Relaxed point defects in HfTi3N4 (Cmmm)

Each is one defect in a periodic cell, named by the atoms that it adds and removes. Nearby atoms may have rearranged, and its site needn't be the most stable one. Unless it was free, the lattice is the bulk crystal's, which may come from another functional.

S in place of one N atom (Hf12N47STi36), relaxed in r2SCAN:
96
Lattice="6.0981 -8.6307 0 6.0981 8.6307 0 -6.0981 0 9.1806" pbc="T T T"
S 6.098 -6.388 0
Hf 3.062 -4.329 0
Hf 9.134 -4.329 0
Ti 6.098 -4.074 0
N 3.051 -2.13 0
N 6.098 -2.106 0
N 9.146 -2.13 0
Ti 3.046 0.012 0
Hf 6.098 0.005 0
Ti 9.15 0.012 0
N 3.069 2.116 0
N 9.128 2.116 0
N 6.098 2.198 0
Ti 6.098 4.322 0
N 6.098 6.378 0
Hf 6.098 8.466 0
N 4.612 -4.301 1.537
N 7.584 -4.301 1.537
Ti 4.571 -2.145 1.535
Ti 7.625 -2.145 1.535
N 1.577 -0.023 1.533
N 4.531 0.012 1.537
N 7.665 0.012 1.537
N 10.62 -0.023 1.533
Ti 4.592 2.172 1.523
Ti 7.604 2.172 1.523
N 4.616 4.316 1.532
N 7.581 4.316 1.532
Ti 1.538 -2.166 1.552
Ti 4.56 6.464 1.552
Ti 4.419 -6.523 1.668
Ti 1.679 2.107 1.668
Ti 6.098 -4.314 3.042
N 2.999 -6.505 3.097
Hf 3.048 -4.302 3.065
N 0 -2.193 3.067
N 6.098 -2.187 3.057
N 3.055 -2.126 3.068
Hf 0 0.001 3.053
Ti 3.044 -0.015 3.063
Hf 6.098 0.003 3.067
Ti 9.152 -0.015 3.063
N 3.099 2.126 3.097
N 0 2.184 3.076
N 6.098 2.192 3.061
Hf 3.05 4.329 3.065
Ti 6.098 4.311 3.067
N 3.043 6.505 3.068
N 1.477 -4.313 4.596
N 4.621 -4.313 4.585
Ti -1.515 -2.16 4.592
Ti 1.515 -2.16 4.592
Ti 4.583 -2.16 4.588
Ti 7.614 -2.16 4.588
N -1.564 -0.007 4.586
N 1.564 -0.007 4.586
N 4.534 -0.007 4.595
N 7.662 -0.007 4.595
Ti -1.539 2.16 4.617
Ti 1.539 2.16 4.617
Ti 4.559 2.16 4.564
Ti 7.637 2.16 4.564
N 1.477 4.317 4.585
N 4.621 4.317 4.596
N 3.099 -6.505 6.084
Ti 0 -4.314 6.139
Hf 3.05 -4.302 6.116
N 0 -2.187 6.124
N 6.098 -2.193 6.113
N 3.043 -2.126 6.112
Ti -3.054 -0.015 6.118
Hf 0 0.003 6.114
Ti 3.054 -0.015 6.118
Hf 6.098 0.001 6.128
N 2.999 2.126 6.084
N 0 2.192 6.119
N 6.098 2.184 6.105
Ti 0 4.311 6.114
Hf 3.048 4.329 6.116
N 3.055 6.505 6.112
Ti 1.679 -6.523 7.513
Ti 4.419 2.107 7.513
N -1.486 -4.301 7.644
N 1.486 -4.301 7.644
Ti 4.56 -2.166 7.629
Ti -1.527 -2.145 7.646
Ti 1.527 -2.145 7.646
N -4.521 -0.023 7.647
N -1.567 0.012 7.644
N 1.567 0.012 7.644
N 4.521 -0.023 7.647
N -1.483 4.316 7.648
N 1.483 4.316 7.648
Ti 1.538 6.464 7.629
Ti -1.506 2.172 7.658
Ti 1.506 2.172 7.658
